Relaxed crystal structures

Ca4IrO6 (R-3c), relaxed in PBE0:
{"group": "R-3c", "cell": {"a": 9.346, "c": 11.133}, "sites": [["Ca", "6a", 0, 0, 0.25], ["Ca", "18e", 0.3599, 0, 0.25], ["Ir", "6b", 0, 0, 0], ["O", "36f", 0.033, 0.1908, 0.3963]]}

NaYIrO4 (P21/c), relaxed in r2SCAN:
{"group": "P2_1/c", "cell": {"a": 11.953, "b": 5.807, "c": 5.131, "beta": 90.17}, "sites": [["Na", "4e", 0.0832, 0.0315, 0.2496], ["Y", "4e", 0.3918, 0.5197, 0.7377], ["Ir", "4e", 0.2514, 0.5049, 0.2495], ["O", "4e", 0.0996, 0.0742, 0.7365], ["O", "4e", 0.2318, 0.6843, 0.5845], ["O", "4e", 0.3056, 0.2385, 0.4784], ["O", "4e", 0.4288, 0.5916, 0.267]]}

Sr2GaIrO6 (C2/m), relaxed in r2SCAN:
{"group": "C2/m", "cell": {"a": 9.558, "b": 5.5, "c": 5.576, "beta": 125.59}, "sites": [["Sr", "4i", 0.2498, 0, 0.7487], ["Ga", "2a", 0, 0, 0], ["Ir", "2d", 0, 0.5, 0.5], ["O", "4i", 0.2496, 0, 0.2024], ["O", "8j", 0.0244, 0.2505, 0.274]]}
